Relaxed point defects in PtSn3Pb2O12 (P2/c)

Each is one defect in a periodic cell, named by the atoms that it adds and removes. Nearby atoms may have rearranged, and its site needn't be the most stable one. Unless it was free, the lattice is the bulk crystal's, which may come from another functional.

O in place of one Sn atom (O97Pb16Pt8Sn23, charge -1, atomic moments summing to 0.9 μB), loosely relaxed in r2SCAN+rVV10:
144
Lattice="9.5918 -5.7454 -0.1667 9.5918 5.7454 -0.1667 -0.2781 0 15.9048" pbc="T T T"
O 18.018 -0.51 -0.003
O 3.656 -0.477 0.113
O 8.484 -0.473 0.127
O 13.311 -0.459 0.052
O 8.38 2.328 0.248
O 13.202 2.371 0.227
O 13.113 -3.451 0.287
O 8.404 -3.442 0.306
Sn 14.381 1.012 1.085
Pb 7.217 -1.82 1.177
Pb 12.079 -1.74 1.181
Sn 9.574 1.016 1.159
Pb 7.149 3.883 1.198
Pb 12.068 4.053 1.233
Sn 9.471 -4.841 1.26
Sn 4.723 0.914 1.283
O 15.392 -0.553 2.045
O 10.937 2.212 2.023
O 6.148 -3.559 2.13
O 10.511 -0.598 2.067
O 6.066 2.169 2.108
O 10.723 -3.322 2.228
O 5.768 -0.662 2.152
O 10.443 5.083 2.151
O 3.523 0.251 2.805
O 13.184 0.523 2.774
O 13.294 -2.241 2.89
O 8.405 0.607 2.886
O 18.021 0.591 2.865
O 13.216 3.343 2.918
O 8.276 -2.264 2.974
O 8.267 3.456 2.961
O 11.167 -3.415 3.533
Pt 9.47 -0.868 3.739
Pt 14.334 -0.849 3.696
Pt 4.734 -0.924 3.841
Sn 7.094 1.931 3.844
Sn 11.922 1.875 3.754
Sn 7.112 -3.806 3.898
Pt 9.493 4.815 3.886
O 10.503 -2.374 4.496
O 10.637 0.514 4.639
O 15.42 0.592 4.642
O 10.625 3.339 4.614
O 5.96 -2.284 4.75
O 5.805 0.571 4.716
O 5.918 3.484 4.703
O 1.099 0.222 5.096
O 8.458 -0.601 5.438
O 13.266 -0.596 5.362
O 12.938 -3.567 5.462
O 12.902 2.173 5.488
O 8.18 -3.571 5.605
O 3.841 -0.744 5.612
O 8.125 2.154 5.571
O 8.45 5.071 5.563
Pb 11.963 -1.997 6.348
Pb 11.778 4.012 6.315
Sn 9.528 0.93 6.377
Sn 14.257 0.968 6.361
Sn 9.496 -4.844 6.463
Pb 7.065 -1.824 6.511
Sn 4.662 0.968 6.46
Pb 7.026 3.873 6.517
O 10.603 -0.628 7.318
O 10.675 2.296 7.283
O 10.651 -3.462 7.352
O 5.871 -3.447 7.432
O 15.326 -0.531 7.369
O 5.882 2.272 7.424
O 5.819 -0.461 7.56
O 0.986 -0.521 7.75
O 13.123 0.513 8.039
O 17.899 0.491 7.969
O 8.411 0.498 8.078
O 12.998 3.48 8.107
O 13.016 -2.311 8.225
O 3.545 0.51 8.177
O 8.231 -2.292 8.265
O 8.225 3.423 8.272
Pb 11.854 1.881 9.041
Pb 11.847 -3.951 9.091
Sn 9.494 -0.968 9.079
Sn 14.21 -0.962 9.065
Pb 7.055 -3.912 9.181
Sn 4.62 -0.961 9.183
Pb 7.077 1.783 9.159
Sn 9.389 4.775 9.177
O 10.762 -2.212 10.02
O 10.458 0.604 10.043
O 15.205 0.614 9.987
O 10.74 3.544 10.03
O 10.395 -5.134 10.101
O 5.966 -2.181 10.082
O 5.614 0.603 10.145
O 5.982 3.552 10.081
O 17.864 -0.558 10.741
O 8.306 -0.559 10.83
O 13.081 -0.572 10.81
O 12.998 2.291 10.844
O 12.99 -3.473 10.869
O 3.472 -0.555 10.939
O 8.212 2.266 10.943
O 8.205 -3.471 10.965
Sn 11.802 -1.933 11.731
Pt 9.421 0.86 11.746
Pt 14.189 0.884 11.676
Sn 11.792 3.824 11.722
Pt 9.402 -4.877 11.8
Sn 7.025 -1.899 11.787
Pt 4.596 0.875 11.834
Sn 6.995 3.817 11.803
O 10.584 -3.464 12.622
O 5.799 -3.441 12.645
O 15.325 -0.54 12.571
O 10.595 2.284 12.597
O 10.531 -0.571 12.655
O 5.744 -0.541 12.727
O 5.782 2.289 12.655
O 0.934 -0.555 12.87
O 8.398 0.617 13.436
O 13.173 0.652 13.379
O 12.849 3.563 13.415
O 8.409 -5.116 13.505
O 8.041 -2.17 13.526
O 12.814 -2.179 13.466
O 3.585 0.644 13.531
O 8.018 3.57 13.536
Sn 14.168 -0.925 14.285
Pb 6.941 -3.902 14.419
Pb 11.724 -3.917 14.406
Sn 4.588 -0.94 14.44
Sn 9.398 -0.944 14.398
Pb 6.929 1.814 14.418
Pb 11.748 1.894 14.394
Sn 9.365 4.789 14.443
O 5.768 -2.294 15.335
O 10.575 -2.266 15.35
O 15.257 0.538 15.322
O 5.719 3.441 15.345
O 10.588 3.503 15.343
O 10.461 0.548 15.409
O 5.647 0.525 15.499
O 0.824 0.553 15.694

Pb in place of one O atom (O95Pb17Pt8Sn24, charge +4), loosely relaxed in r2SCAN+rVV10:
144
Lattice="9.5918 -5.7454 -0.1667 9.5918 5.7454 -0.1667 -0.2781 0 15.9048" pbc="T T T"
O 18.107 -0.496 -0.015
O 13.282 -0.489 0.057
O 13.147 -3.424 0.222
O 8.486 -0.493 0.172
O 13.19 2.334 0.175
O 8.377 -3.417 0.311
O 3.676 -0.495 0.262
O 8.387 2.315 0.281
Sn 14.384 0.987 1.036
Pb 11.993 -1.797 1.127
Pb 11.983 3.915 1.107
Sn 9.59 -4.758 1.162
Pb 7.186 -1.783 1.217
Sn 9.557 0.979 1.189
Pb 7.215 3.926 1.171
Sn 4.741 0.978 1.267
O 15.4 -0.591 1.989
O 10.904 2.205 2.043
O 6.101 -3.517 2.102
O 10.876 -3.5 2.093
O 6.091 2.205 2.11
O 5.738 -0.584 2.235
O 10.57 -0.556 2.163
O 1.038 -0.546 2.305
O 18.009 0.505 2.689
O 13.257 0.592 2.763
O 13.126 -2.251 2.915
O 8.375 0.496 2.905
O 8.367 3.378 2.923
O 13.106 3.487 2.895
O 8.358 -2.298 3.002
O 3.632 0.618 3.066
Pt 14.361 -0.84 3.644
Sn 11.947 1.908 3.738
Pt 9.53 4.794 3.723
Sn 7.166 -3.858 3.759
Sn 11.906 -3.804 3.79
Pt 9.542 -0.878 3.814
Sn 7.104 1.874 3.8
Pt 4.7 -0.871 3.898
O 15.501 0.568 4.572
O 10.691 3.41 4.622
O 5.865 -2.336 4.653
O 10.82 -2.172 4.689
O 10.608 0.591 4.702
O 5.831 3.384 4.678
O 0.98 0.523 4.886
O 5.869 0.473 4.863
O 13.222 -0.344 5.152
O 8.31 4.807 5.316
O 12.981 2.235 5.464
O 8.108 -3.702 5.584
O 12.833 -3.548 5.627
O 8.665 -0.923 5.642
O 3.69 -0.642 5.611
O 8.058 1.991 5.584
Sn 9.211 -5.292 6.33
Sn 14.373 1.043 6.282
Pb 6.786 -1.713 6.425
Sn 9.519 0.921 6.441
Pb 11.835 3.868 6.398
Pb 6.945 3.696 6.492
Pb 12.515 -1.563 6.556
Sn 4.622 0.92 6.551
Pb 9.882 -2.673 6.655
O 15.112 -0.712 7.203
O 10.727 2.216 7.343
O 5.942 -3.444 7.434
O 10.614 -0.694 7.449
O 5.786 2.225 7.506
O 0.89 -0.591 7.645
O 5.723 -0.462 7.663
O 13.096 0.422 7.916
O 17.723 0.352 7.898
O 8.369 0.475 8.104
O 13.067 3.401 8.136
O 8.255 -2.238 8.178
O 3.388 0.437 8.179
O 8.222 3.341 8.197
O 13.04 -2.397 8.36
Sn 14.257 -0.933 9.134
Pb 11.905 1.826 9.116
Pb 7.101 -3.881 9.221
Pb 7.065 1.769 9.238
Sn 9.318 4.709 9.187
Sn 4.552 -0.979 9.301
Sn 9.398 -0.893 9.265
Pb 11.964 -4.068 9.369
O 10.17 -4.982 9.91
O 15.115 0.75 9.904
O 10.775 -2.185 9.98
O 10.802 3.626 9.977
O 6.014 -2.112 10.077
O 5.467 0.709 10.12
O 10.415 0.673 10.093
O 6.045 3.614 10.075
O 17.8 -0.505 10.706
O 13.031 -0.481 10.769
O 8.222 -3.376 10.949
O 8.203 -0.471 10.894
O 8.238 2.348 10.946
O 13.033 2.37 10.86
O 13.077 -3.354 10.972
O 3.361 -0.428 10.961
Pt 9.369 -4.83 11.745
Sn 11.76 -1.832 11.749
Pt 14.186 0.923 11.68
Pt 9.38 0.924 11.792
Sn 11.754 3.848 11.753
Sn 6.964 -1.882 11.856
Pt 4.594 0.909 11.9
Sn 6.988 3.846 11.853
O 10.604 -3.449 12.534
O 15.28 -0.539 12.548
O 10.582 2.305 12.591
O 5.805 -3.449 12.668
O 10.489 -0.509 12.673
O 5.818 2.276 12.677
O 5.677 -0.551 12.753
O 0.894 -0.521 12.791
O 8.397 -5.103 13.445
O 12.785 -2.144 13.449
O 13.185 0.643 13.362
O 12.805 3.583 13.439
O 8.038 -2.175 13.526
O 8.362 0.632 13.466
O 8.018 3.569 13.545
O 3.615 0.665 13.601
Sn 14.161 -0.946 14.3
Pb 11.716 -3.881 14.354
Sn 9.355 -0.936 14.415
Pb 11.726 1.829 14.363
Sn 9.37 4.805 14.386
Pb 6.955 -3.897 14.456
Sn 4.55 -0.955 14.512
Pb 6.919 1.82 14.471
O 10.529 -2.293 15.297
O 15.272 0.505 15.31
O 10.547 3.451 15.263
O 5.758 -2.296 15.365
O 10.45 0.517 15.436
O 5.737 3.439 15.351
O 5.661 0.493 15.541
O 0.87 0.529 15.573

Pb in place of one O atom (O95Pb17Pt8Sn24, charge +3, atomic moments summing to 0.9 μB), loosely relaxed in r2SCAN+rVV10:
144
Lattice="9.5918 -5.7454 -0.1667 9.5918 5.7454 -0.1667 -0.2781 0 15.9048" pbc="T T T"
O 18.107 -0.495 -0.018
O 13.281 -0.486 0.052
O 13.15 -3.424 0.22
O 8.484 -0.49 0.17
O 13.191 2.335 0.173
O 8.38 -3.417 0.31
O 3.674 -0.496 0.261
O 8.388 2.315 0.28
Sn 14.385 0.986 1.031
Pb 11.997 -1.796 1.128
Pb 11.985 3.912 1.11
Sn 9.59 -4.76 1.162
Pb 7.189 -1.782 1.216
Sn 9.556 0.981 1.192
Pb 7.219 3.925 1.171
Sn 4.739 0.977 1.267
O 15.401 -0.595 1.972
O 10.907 2.202 2.044
O 6.105 -3.521 2.094
O 10.882 -3.506 2.084
O 6.092 2.202 2.107
O 5.736 -0.59 2.225
O 10.566 -0.559 2.156
O 1.034 -0.553 2.3
O 18.007 0.504 2.685
O 13.258 0.595 2.754
O 13.126 -2.25 2.912
O 8.372 0.498 2.902
O 8.368 3.373 2.923
O 13.106 3.481 2.894
O 8.36 -2.302 2.995
O 3.629 0.612 3.057
Pt 14.365 -0.833 3.636
Sn 11.947 1.903 3.745
Pt 9.53 4.791 3.722
Sn 7.166 -3.857 3.757
Sn 11.904 -3.808 3.786
Pt 9.54 -0.88 3.808
Sn 7.103 1.877 3.802
Pt 4.703 -0.875 3.892
O 5.865 -2.342 4.642
O 15.507 0.567 4.563
O 10.691 3.409 4.618
O 10.806 -2.189 4.666
O 10.606 0.588 4.701
O 5.835 3.389 4.673
O 0.98 0.516 4.88
O 5.874 0.469 4.854
O 13.234 -0.327 5.137
O 8.323 4.813 5.32
O 12.979 2.241 5.467
O 8.098 -3.703 5.574
O 12.84 -3.579 5.602
O 8.665 -0.919 5.633
O 3.702 -0.657 5.606
O 8.061 1.995 5.583
Sn 9.217 -5.273 6.332
Sn 14.369 1.039 6.279
Pb 6.787 -1.718 6.421
Sn 9.517 0.919 6.445
Pb 11.834 3.874 6.401
Sn 4.623 0.913 6.547
Pb 6.947 3.706 6.491
Pb 12.525 -1.577 6.552
Pb 9.892 -2.663 6.655
O 15.121 -0.703 7.208
O 10.725 2.22 7.34
O 5.935 -3.445 7.43
O 10.589 -0.683 7.468
O 5.787 2.227 7.492
O 0.89 -0.585 7.645
O 5.727 -0.463 7.664
O 17.72 0.349 7.895
O 13.099 0.429 7.924
O 8.359 0.485 8.109
O 13.065 3.401 8.142
O 8.245 -2.233 8.189
O 3.396 0.426 8.171
O 8.222 3.347 8.202
O 13.063 -2.408 8.392
Sn 14.255 -0.931 9.137
Pb 11.907 1.822 9.116
Pb 7.101 -3.88 9.216
Pb 7.058 1.774 9.236
Sn 9.321 4.714 9.186
Sn 4.551 -0.976 9.3
Sn 9.391 -0.886 9.266
Pb 11.972 -4.059 9.366
O 10.166 -4.983 9.914
O 15.119 0.749 9.911
O 10.765 -2.177 9.991
O 10.799 3.625 9.98
O 6.008 -2.115 10.081
O 5.463 0.71 10.127
O 10.408 0.68 10.1
O 6.047 3.616 10.08
O 17.799 -0.504 10.709
O 13.029 -0.476 10.777
O 8.198 -0.468 10.901
O 13.034 2.373 10.869
O 8.217 -3.379 10.954
O 13.073 -3.356 10.996
O 3.363 -0.431 10.968
O 8.236 2.348 10.952
Pt 9.367 -4.831 11.746
Sn 11.76 -1.833 11.75
Pt 14.186 0.924 11.683
Pt 9.378 0.926 11.797
Sn 11.757 3.848 11.751
Sn 6.964 -1.884 11.856
Pt 4.592 0.908 11.908
Sn 6.991 3.845 11.853
O 10.598 -3.447 12.54
O 15.282 -0.54 12.55
O 10.58 2.308 12.593
O 5.805 -3.447 12.672
O 10.489 -0.507 12.679
O 5.816 2.278 12.681
O 5.679 -0.555 12.759
O 0.894 -0.522 12.792
O 13.185 0.645 13.366
O 12.802 3.584 13.444
O 8.398 -5.102 13.451
O 8.038 -2.173 13.529
O 12.78 -2.141 13.457
O 8.362 0.635 13.473
O 8.018 3.57 13.549
O 3.614 0.664 13.608
Sn 14.162 -0.947 14.298
Pb 11.713 -3.88 14.354
Sn 9.357 -0.935 14.416
Pb 11.724 1.828 14.363
Sn 9.372 4.805 14.385
Pb 6.957 -3.896 14.455
Sn 4.55 -0.957 14.513
Pb 6.917 1.819 14.472
O 10.529 -2.29 15.3
O 15.273 0.505 15.305
O 5.737 3.438 15.349
O 10.546 3.45 15.265
O 5.759 -2.297 15.365
O 10.449 0.519 15.439
O 5.66 0.491 15.542
O 0.871 0.527 15.574

Pt in place of one O atom (O95Pb16Pt9Sn24, charge +2), loosely relaxed in r2SCAN+rVV10:
144
Lattice="9.5918 -5.7454 -0.1667 9.5918 5.7454 -0.1667 -0.2781 0 15.9048" pbc="T T T"
O 18.06 -0.5 -0.033
O 13.251 -0.515 0.068
O 13.145 -3.441 0.21
O 3.667 -0.517 0.237
O 8.458 -0.505 0.161
O 13.165 2.301 0.196
O 8.358 -3.441 0.291
O 8.359 2.31 0.295
Pb 11.971 -1.834 1.137
Sn 14.333 0.947 1.082
Pb 11.983 3.904 1.119
Sn 9.558 -4.785 1.162
Pb 7.162 -1.82 1.188
Sn 4.744 0.959 1.246
Sn 9.542 0.969 1.177
Pb 7.182 3.929 1.194
O 15.328 -0.617 2.031
O 10.896 2.178 2.046
O 6.073 -3.552 2.101
O 10.885 -3.561 2.061
O 10.503 -0.615 2.12
O 6.067 2.2 2.124
O 10.537 5.118 2.09
O 5.726 -0.612 2.195
O 18.006 0.54 2.731
O 13.198 0.552 2.828
O 13.07 -2.263 2.95
O 8.388 0.572 2.917
O 13.097 3.471 2.909
O 8.285 -2.274 2.985
O 3.611 0.575 2.998
O 8.308 3.438 2.966
Pt 14.316 -0.876 3.716
Sn 7.112 -3.854 3.785
Sn 11.918 -3.864 3.773
Pt 9.481 -0.866 3.788
Sn 7.095 1.917 3.829
Sn 11.915 1.896 3.764
Pt 9.526 4.818 3.763
Pt 4.702 -0.87 3.874
O 10.595 -2.375 4.573
O 15.462 0.543 4.604
O 10.69 3.413 4.623
O 5.841 -2.315 4.651
O 10.626 0.539 4.723
O 5.874 3.426 4.717
O 1.087 0.448 4.846
O 5.871 0.504 4.816
O 13.33 -0.563 5.408
O 12.871 -3.572 5.533
O 12.954 2.169 5.493
O 8.492 5 5.464
O 7.956 -3.623 5.616
O 8.583 -0.73 5.607
O 3.751 -0.647 5.614
O 8.097 2.125 5.576
Sn 14.355 0.99 6.344
Sn 9.485 -5.032 6.412
Pt 9.732 -2.591 6.378
Pb 6.811 -1.736 6.423
Pb 11.876 3.901 6.38
Sn 4.662 0.988 6.519
Sn 9.498 1.012 6.47
Pb 7.019 3.858 6.495
Pb 12.066 -1.653 6.588
O 10.655 2.403 7.339
O 15.373 -0.521 7.371
O 5.848 2.298 7.443
O 5.894 -3.401 7.467
O 5.738 -0.445 7.623
O 1.033 -0.518 7.694
O 10.66 -0.228 7.656
O 17.888 0.419 7.915
O 8.505 -2.349 8.035
O 13.167 0.471 7.984
O 8.271 0.488 8.11
O 3.477 0.508 8.183
O 8.228 3.397 8.231
O 13.05 3.426 8.151
O 13.117 -2.362 8.293
Sn 14.276 -0.923 9.103
Pb 11.851 1.796 9.059
Pb 7.129 -3.925 9.164
Sn 9.432 -0.874 9.178
Pb 7.039 1.815 9.211
Sn 9.394 4.731 9.164
Pb 11.952 -3.955 9.25
Sn 4.582 -0.975 9.27
O 10.322 -5.056 9.99
O 10.798 -2.166 9.964
O 6.085 -2.12 10.003
O 15.203 0.689 9.97
O 10.781 3.566 9.999
O 5.536 0.654 10.147
O 10.413 0.666 10.143
O 6.006 3.581 10.106
O 17.852 -0.541 10.701
O 13.06 -0.52 10.778
O 13.021 2.315 10.831
O 8.239 -3.42 10.916
O 8.258 -0.531 10.875
O 13.034 -3.408 10.956
O 3.422 -0.509 10.961
O 8.208 2.309 10.96
Pt 9.395 -4.854 11.746
Sn 11.774 -1.853 11.741
Pt 14.189 0.898 11.678
Sn 11.778 3.813 11.731
Sn 6.991 -1.909 11.811
Pt 9.373 0.898 11.8
Sn 6.998 3.838 11.841
Pt 4.593 0.88 11.883
O 5.798 -3.451 12.646
O 10.584 -3.442 12.551
O 15.303 -0.541 12.577
O 10.559 2.301 12.605
O 5.691 -0.58 12.731
O 10.495 -0.531 12.683
O 5.789 2.281 12.681
O 0.919 -0.542 12.805
O 8.387 -5.127 13.434
O 13.164 0.623 13.36
O 12.806 3.549 13.437
O 8.025 -2.203 13.515
O 12.788 -2.166 13.453
O 8.334 0.603 13.472
O 8.015 3.555 13.547
O 3.592 0.635 13.576
Pb 11.706 -3.903 14.346
Sn 14.146 -0.954 14.305
Pb 6.928 -3.933 14.433
Sn 9.337 -0.96 14.407
Pb 11.712 1.814 14.361
Sn 9.367 4.789 14.383
Sn 4.547 -0.968 14.48
Pb 6.912 1.821 14.459
O 5.739 -2.319 15.342
O 10.518 -2.309 15.292
O 15.231 0.502 15.333
O 10.537 3.437 15.275
O 10.425 0.506 15.426
O 5.724 3.435 15.364
O 5.646 0.486 15.513
O 0.85 0.514 15.574

Pt in place of one O atom (O95Pb16Pt9Sn24, charge +4), loosely relaxed in r2SCAN+rVV10:
144
Lattice="9.5918 -5.7454 -0.1667 9.5918 5.7454 -0.1667 -0.2781 0 15.9048" pbc="T T T"
O 18.176 -0.48 -0.079
O 13.344 -0.551 0.003
O 8.423 -0.495 0.111
O 13.203 2.183 0.123
O 8.38 -3.354 0.155
O 8.394 2.318 0.22
O 13.099 -3.595 0.336
O 3.565 -0.535 0.316
Pb 12.007 -1.654 1.136
Pt 2.187 0.756 1.106
Sn 14.422 0.896 1.061
Pb 7.173 -1.824 1.184
Sn 9.481 0.929 1.183
Pb 12.019 3.586 1.159
Pb 7.244 3.902 1.195
Sn 9.148 -4.703 1.309
Sn 4.992 0.972 1.306
O 10.533 5.094 1.896
O 10.811 -3.63 2.041
O 15.346 -0.682 2.004
O 6.192 -3.631 2.076
O 10.416 -0.702 2.079
O 10.87 2.07 2.106
O 5.715 -0.683 2.2
O 6.2 2.224 2.176
O 13.186 0.515 2.77
O 17.892 0.509 2.841
O 13.121 -2.282 2.874
O 8.348 0.531 2.913
O 13.155 3.402 2.935
O 8.34 -2.339 2.955
O 3.623 0.632 3.001
O 8.416 3.465 2.968
Pt 14.326 -0.875 3.716
Pt 9.483 -0.888 3.816
Sn 11.935 1.849 3.837
Pt 9.59 4.891 3.789
Sn 7.051 -3.774 3.913
Sn 11.943 -3.745 3.869
Pt 4.701 -0.852 3.911
Sn 7.169 1.942 3.917
O 10.708 -2.261 4.639
O 15.423 0.558 4.619
O 10.794 3.505 4.582
O 5.896 -2.239 4.731
O 10.599 0.543 4.707
O 5.953 3.495 4.719
O 5.818 0.591 4.778
O 1.073 0.604 4.856
O 13.249 -0.549 5.357
O 13.005 -3.473 5.522
O 8.47 -0.59 5.498
O 12.96 2.214 5.51
O 8.588 5.114 5.466
O 8.144 -3.535 5.577
O 3.679 -0.556 5.579
O 8.2 2.236 5.592
Sn 9.499 -4.765 6.439
Pb 11.877 -1.778 6.444
Sn 14.285 0.967 6.367
Pb 11.859 3.943 6.418
Pb 7.069 -1.81 6.533
Sn 4.702 0.975 6.546
Sn 9.485 0.958 6.462
Pb 7.091 3.951 6.505
O 10.695 -3.426 7.311
O 10.678 2.316 7.313
O 5.889 -3.437 7.41
O 15.346 -0.519 7.352
O 5.911 2.31 7.397
O 10.568 -0.496 7.475
O 0.992 -0.482 7.641
O 5.772 -0.5 7.562
O 17.885 0.474 7.892
O 13.107 0.495 8.007
O 8.319 0.488 8.106
O 13.031 -2.313 8.172
O 3.536 0.515 8.201
O 13.026 3.44 8.163
O 8.255 -2.322 8.258
O 8.233 3.435 8.253
Sn 14.212 -0.955 9.028
Pb 11.832 -3.923 9.082
Sn 9.419 -0.956 9.141
Pb 11.836 1.83 9.068
Sn 9.409 4.79 9.126
Pb 7.064 -3.923 9.161
Sn 4.611 -0.961 9.223
Pb 7.036 1.805 9.151
O 10.316 -5.083 10.041
O 10.767 -2.176 9.997
O 15.205 0.612 9.962
O 10.753 3.567 10.004
O 5.967 -2.188 10.076
O 10.404 0.622 10.077
O 5.938 3.536 10.05
O 5.595 0.605 10.181
O 17.886 -0.582 10.743
O 13.095 -0.553 10.779
O 12.962 -3.47 10.873
O 8.284 -0.552 10.874
O 8.169 2.266 10.937
O 12.971 2.26 10.863
O 8.166 -3.493 10.972
O 3.452 -0.545 10.958
Sn 11.805 -1.861 11.686
Pt 14.199 0.876 11.656
Sn 6.964 3.812 11.737
Sn 11.799 3.82 11.697
Pt 9.389 -4.867 11.78
Sn 6.992 -1.886 11.777
Pt 4.566 0.885 11.849
Pt 9.38 0.886 11.761
O 10.514 -3.394 12.503
O 5.749 -3.427 12.628
O 15.374 -0.513 12.559
O 10.505 2.343 12.595
O 10.543 -0.504 12.685
O 5.728 2.316 12.658
O 5.719 -0.528 12.751
O 0.973 -0.507 12.867
O 12.774 -2.196 13.445
O 13.247 0.617 13.382
O 12.789 3.541 13.436
O 7.982 -2.169 13.521
O 8.408 0.65 13.482
O 7.891 3.576 13.519
O 8.639 -4.992 13.642
O 3.626 0.677 13.603
Pb 11.604 -3.919 14.225
Sn 14.213 -1.017 14.244
Pb 6.871 -3.935 14.345
Pb 11.699 1.737 14.268
Sn 9.321 4.647 14.294
Sn 4.541 -0.985 14.43
Sn 9.352 -0.968 14.385
Pb 6.877 1.775 14.388
O 10.616 3.494 15.24
O 10.569 -2.303 15.312
O 15.35 0.411 15.333
O 5.677 -2.334 15.373
O 5.672 3.33 15.425
O 5.637 0.431 15.513
O 10.461 0.476 15.473

Pt in place of one O atom (O95Pb16Pt9Sn24, charge +3, atomic moments summing to 0.9 μB), loosely relaxed in r2SCAN+rVV10:
144
Lattice="9.5918 -5.7454 -0.1667 9.5918 5.7454 -0.1667 -0.2781 0 15.9048" pbc="T T T"
O 18.177 -0.482 -0.086
O 13.345 -0.548 0.008
O 8.421 -0.485 0.11
O 13.205 2.189 0.13
O 8.367 -3.352 0.159
O 8.394 2.32 0.227
O 3.558 -0.528 0.318
O 13.081 -3.592 0.364
Pb 12.002 -1.667 1.13
Pt 2.155 0.754 1.123
Sn 14.422 0.896 1.058
Pb 7.168 -1.814 1.18
Sn 9.487 0.932 1.184
Pb 12.026 3.598 1.163
Pb 7.241 3.905 1.189
Sn 9.156 -4.703 1.297
Sn 4.968 0.978 1.319
O 10.521 5.071 1.918
O 15.351 -0.676 2.011
O 6.188 -3.627 2.077
O 10.801 -3.622 2.074
O 10.415 -0.698 2.083
O 10.875 2.076 2.108
O 5.709 -0.683 2.203
O 6.199 2.223 2.177
O 13.189 0.517 2.774
O 17.899 0.513 2.835
O 13.12 -2.275 2.884
O 8.35 0.535 2.917
O 13.162 3.404 2.946
O 8.335 -2.33 2.958
O 3.642 0.627 3.035
O 8.411 3.468 2.971
Pt 14.327 -0.873 3.719
Pt 9.485 -0.886 3.817
Sn 11.939 1.852 3.834
Pt 9.588 4.891 3.791
Sn 7.058 -3.775 3.908
Sn 11.951 -3.75 3.869
Pt 4.713 -0.856 3.923
Sn 7.171 1.946 3.914
O 10.711 -2.262 4.642
O 15.429 0.559 4.622
O 10.791 3.504 4.585
O 5.9 -2.255 4.739
O 10.604 0.545 4.708
O 5.954 3.495 4.721
O 5.832 0.588 4.787
O 1.08 0.598 4.863
O 13.252 -0.55 5.361
O 13.006 -3.477 5.528
O 8.475 -0.593 5.504
O 12.959 2.211 5.514
O 8.586 5.115 5.472
O 8.15 -3.538 5.576
O 3.695 -0.566 5.594
O 8.202 2.235 5.592
Sn 9.503 -4.766 6.44
Pb 11.876 -1.78 6.442
Sn 14.288 0.966 6.366
Pb 11.859 3.945 6.418
Pb 7.074 -1.814 6.531
Sn 4.709 0.976 6.547
Sn 9.487 0.958 6.46
Pb 7.092 3.954 6.505
O 10.698 -3.43 7.312
O 10.68 2.316 7.311
O 5.89 -3.439 7.41
O 15.343 -0.521 7.354
O 5.915 2.312 7.393
O 10.571 -0.495 7.474
O 0.992 -0.485 7.643
O 5.78 -0.501 7.559
O 17.88 0.469 7.885
O 13.106 0.493 8.005
O 8.323 0.488 8.103
O 13.036 -2.314 8.166
O 3.539 0.512 8.196
O 8.236 3.432 8.25
O 13.029 3.439 8.16
O 8.258 -2.324 8.257
Sn 14.209 -0.957 9.032
Pb 11.841 -3.923 9.084
Sn 9.421 -0.955 9.14
Pb 7.039 1.805 9.15
Pb 11.838 1.83 9.066
Sn 9.406 4.788 9.127
Pb 7.064 -3.926 9.16
Sn 4.616 -0.961 9.218
O 10.303 -5.073 10.021
O 10.782 -2.166 9.98
O 15.195 0.617 9.956
O 5.941 3.538 10.049
O 10.758 3.569 9.996
O 5.969 -2.188 10.071
O 10.4 0.628 10.071
O 5.605 0.603 10.162
O 17.876 -0.587 10.732
O 13.09 -0.559 10.78
O 12.967 -3.475 10.87
O 8.287 -0.554 10.872
O 8.171 2.267 10.936
O 12.97 2.258 10.861
O 8.16 -3.486 10.963
O 3.46 -0.55 10.951
Sn 11.8 -1.876 11.693
Pt 14.196 0.873 11.656
Sn 6.965 3.807 11.742
Sn 11.801 3.82 11.694
Pt 9.38 -4.862 11.762
Sn 6.993 -1.886 11.777
Pt 4.58 0.877 11.843
Pt 9.383 0.888 11.761
O 10.49 -3.367 12.467
O 5.747 -3.427 12.62
O 15.367 -0.519 12.558
O 10.507 2.345 12.589
O 5.733 -0.528 12.749
O 10.548 -0.495 12.684
O 5.736 2.31 12.655
O 0.962 -0.517 12.836
O 12.761 -2.209 13.45
O 13.252 0.624 13.387
O 12.789 3.543 13.434
O 7.98 -2.165 13.522
O 8.42 0.659 13.487
O 7.894 3.576 13.523
O 8.628 -4.992 13.624
O 3.649 0.678 13.589
Pb 11.543 -3.977 14.214
Sn 14.195 -1.028 14.242
Pb 6.864 -3.936 14.343
Pb 11.698 1.744 14.271
Sn 9.329 4.657 14.285
Sn 4.536 -0.972 14.432
Sn 9.358 -0.967 14.387
Pb 6.874 1.769 14.396
O 10.613 3.496 15.24
O 10.556 -2.291 15.324
O 15.349 0.403 15.332
O 5.673 -2.33 15.366
O 5.669 3.329 15.424
O 5.636 0.434 15.532
O 10.464 0.485 15.477
